Relaxed crystal structures

Ca8As2S5 (I4/mmm), relaxed in r2SCAN:
{"group": "I4/mmm", "cell": {"a": 8.166, "c": 11.735}, "sites": [["Ca", "8h", 0.2632, 0.2632, 0], ["Ca", "4e", 0, 0, 0.2658], ["Ca", "4d", 0, 0.5, 0.25], ["As", "4c", 0, 0.5, 0], ["S", "2b", 0, 0, 0.5], ["S", "8f", 0.25, 0.25, 0.25]]}

Y3AsS3 (I4132), relaxed in r2SCAN:
{"group": "I4_132", "cell": {"a": 11.31}, "sites": [["Y", "24g", 0.125, 0.1315, 0.3815], ["As", "8a", 0.125, 0.125, 0.125], ["S", "24h", 0.125, 0.3665, 0.8835]]}

Ac3AsS3 (R3c), relaxed in r2SCAN:
{"group": "R3c", "cell": {"a": 12.96, "c": 7.981}, "sites": [["Ac", "18b", 0.8335, 0.0398, 0.4167], ["As", "6a", 0, 0, 0.155], ["S", "18b", 0.8851, 0.2631, 0.6168]]}

Ca9As2S6 (Pnma), relaxed in r2SCAN:
{"group": "Pnma", "cell": {"a": 30.613, "b": 4.078, "c": 13.505}, "sites": [["Ca", "4c", 0.2495, 0.25, 0.9598], ["Ca", "4c", 0.1933, 0.25, 0.7073], ["Ca", "4c", 0.3086, 0.25, 0.7051], ["Ca", "4c", 0.1386, 0.25, 0.4317], ["Ca", "4c", 0.3604, 0.25, 0.4331], ["Ca", "4c", 0.0844, 0.25, 0.1557], ["Ca", "4c", 0.4167, 0.25, 0.1581], ["Ca", "4c", 0.0279, 0.25, 0.8871], ["Ca", "4c", 0.4726, 0.25, 0.8856], ["As", "4c", 0.2505, 0.25, 0.311], ["As", "4c", 0.1708, 0.25, 0.0647], ["S", "4c", 0.3297, 0.25, 0.0637], ["S", "4c", 0.1119, 0.25, 0.7903], ["S", "4c", 0.3886, 0.25, 0.8012], ["S", "4c", 0.0562, 0.25, 0.5221], ["S", "4c", 0.4452, 0.25, 0.5216], ["S", "4c", -0.0001, 0.25, 0.2509]]}

Ca10As2S7 (P21/c), relaxed in r2SCAN:
{"group": "P2_1/c", "cell": {"a": 7.04, "b": 34.066, "c": 8.127, "beta": 106.73}, "sites": [["Ca", "4e", 0.6933, 0.2523, 0.1728], ["Ca", "4e", 0.1871, 0.1979, 0.0458], ["Ca", "4e", 0.1832, 0.1983, 0.5476], ["Ca", "4e", 0.6371, 0.1499, 0.4073], ["Ca", "4e", 0.6381, 0.1503, 0.9114], ["Ca", "4e", 0.086, 0.1012, 0.2714], ["Ca", "4e", 0.0875, 0.1, 0.772], ["Ca", "4e", 0.5452, 0.0499, 0.1363], ["Ca", "4e", 0.5451, 0.0498, 0.6363], ["Ca", "2a", 0, 0, 0], ["Ca", "2c", 0, 0, 0.5], ["As", "4e", 0.3942, 0.2511, 0.3483], ["As", "4e", 0.8998, 0.1804, 0.2253], ["S", "4e", 0.9019, 0.1763, 0.7253], ["S", "4e", 0.3621, 0.1249, 0.0887], ["S", "4e", 0.3663, 0.1259, 0.5935], ["S", "4e", 0.8164, 0.0749, 0.4553], ["S", "4e", 0.8163, 0.0749, 0.9529], ["S", "4e", 0.272, 0.0255, 0.3182], ["S", "4e", 0.2721, 0.0252, 0.8179]]}

Ca10As2S7 (P21/c), relaxed in r2SCANh:
{"group": "P2_1/c", "cell": {"a": 7.043, "b": 34.07, "c": 8.14, "beta": 106.76}, "sites": [["Ca", "4e", 0.6925, 0.2523, 0.1723], ["Ca", "4e", 0.1867, 0.1979, 0.0454], ["Ca", "4e", 0.1829, 0.1982, 0.5474], ["Ca", "4e", 0.637, 0.1499, 0.407], ["Ca", "4e", 0.6379, 0.1503, 0.9114], ["Ca", "4e", 0.0858, 0.1012, 0.2713], ["Ca", "4e", 0.0872, 0.1, 0.7718], ["Ca", "4e", 0.5451, 0.0499, 0.1362], ["Ca", "4e", 0.5451, 0.0498, 0.6363], ["Ca", "2a", 0, 0, 0], ["Ca", "2c", 0, 0, 0.5], ["As", "4e", 0.3943, 0.2512, 0.3481], ["As", "4e", 0.8999, 0.1805, 0.2253], ["S", "4e", 0.9014, 0.1763, 0.7249], ["S", "4e", 0.3619, 0.1249, 0.0885], ["S", "4e", 0.3661, 0.1259, 0.5933], ["S", "4e", 0.8163, 0.0749, 0.4552], ["S", "4e", 0.8162, 0.0749, 0.9528], ["S", "4e", 0.272, 0.0255, 0.3182], ["S", "4e", 0.2721, 0.0252, 0.8178]]}

Sr10As2S7 (P21/c), relaxed in r2SCAN:
{"group": "P2_1/c", "cell": {"a": 7.466, "b": 36.24, "c": 8.615, "beta": 106.73}, "sites": [["Sr", "4e", 0.6957, 0.2524, 0.1737], ["Sr", "4e", 0.1887, 0.1978, 0.0462], ["Sr", "4e", 0.1837, 0.1981, 0.5475], ["Sr", "4e", 0.6374, 0.1496, 0.4077], ["Sr", "4e", 0.6391, 0.1497, 0.9111], ["Sr", "4e", 0.0864, 0.1009, 0.2715], ["Sr", "4e", 0.0877, 0.0999, 0.7719], ["Sr", "4e", 0.5449, 0.0499, 0.1362], ["Sr", "4e", 0.5445, 0.0498, 0.6361], ["Sr", "2a", 0, 0, 0], ["Sr", "2c", 0, 0, 0.5], ["As", "4e", 0.3951, 0.2507, 0.3487], ["As", "4e", 0.8996, 0.18, 0.225], ["S", "4e", 0.903, 0.1758, 0.7255], ["S", "4e", 0.3623, 0.1246, 0.0887], ["S", "4e", 0.3653, 0.1256, 0.5932], ["S", "4e", 0.8159, 0.0748, 0.4552], ["S", "4e", 0.8162, 0.0747, 0.9528], ["S", "4e", 0.272, 0.0253, 0.3181], ["S", "4e", 0.272, 0.0251, 0.8178]]}

Ca10As2S7 (C2/m), relaxed in r2SCAN:
{"group": "C2/m", "cell": {"a": 13.477, "b": 4.075, "c": 34.254, "beta": 97.07}, "sites": [["Ca", "2a", 0, 0, 0], ["Ca", "4i", 0.2905, 0, 0.0467], ["Ca", "4i", 0.5499, 0, 0.1008], ["Ca", "4i", 0.3017, 0, 0.1517], ["Ca", "4i", 0.037, 0, 0.1967], ["Ca", "4i", 0.7821, 0, 0.2495], ["Ca", "4i", 0.5269, 0, 0.2993], ["Ca", "4i", 0.2695, 0, 0.3493], ["Ca", "4i", 0.0131, 0, 0.3996], ["Ca", "4i", 0.7566, 0, 0.4498], ["Ca", "2d", 0, 0.5, 0.5], ["As", "4i", 0.6407, 0, 0.0311], ["As", "4i", 0.9064, 0, 0.1103], ["S", "4i", 0.6681, 0, 0.1738], ["S", "4i", 0.4122, 0, 0.2247], ["S", "4i", 0.1538, 0, 0.2736], ["S", "4i", 0.898, 0, 0.3244], ["S", "4i", 0.6415, 0, 0.3745], ["S", "4i", 0.3848, 0, 0.4247], ["S", "4i", 0.1283, 0, 0.4749]]}

Ca10As2S7 (Cmc21), relaxed in r2SCAN:
{"group": "Cmc2_1", "cell": {"a": 4.073, "b": 13.468, "c": 34.057}, "sites": [["Ca", "4a", 0, 0.011, 0], ["Ca", "4a", 0, 0.2827, 0.0501], ["Ca", "4a", 0, 0.5533, 0.1017], ["Ca", "4a", 0, 0.8316, 0.1484], ["Ca", "4a", 0, 0.1012, 0.1986], ["Ca", "4a", 0, 0.3463, 0.2511], ["Ca", "4a", 0, 0.0828, 0.3026], ["Ca", "4a", 0, 0.805, 0.3479], ["Ca", "4a", 0, 0.533, 0.4003], ["Ca", "4a", 0, 0.2622, 0.4502], ["As", "4a", 0, 0.4586, 0.1812], ["As", "4a", 0, 0.6986, 0.2594], ["S", "4a", 0, 0.4422, 0.3237], ["S", "4a", 0, 0.1713, 0.3747], ["S", "4a", 0, 0.8973, 0.4234], ["S", "4a", 0, 0.6257, 0.474], ["S", "4a", 0, 0.6463, 0.0246], ["S", "4a", 0, 0.9187, 0.0735], ["S", "4a", 0, 0.1921, 0.1252]]}
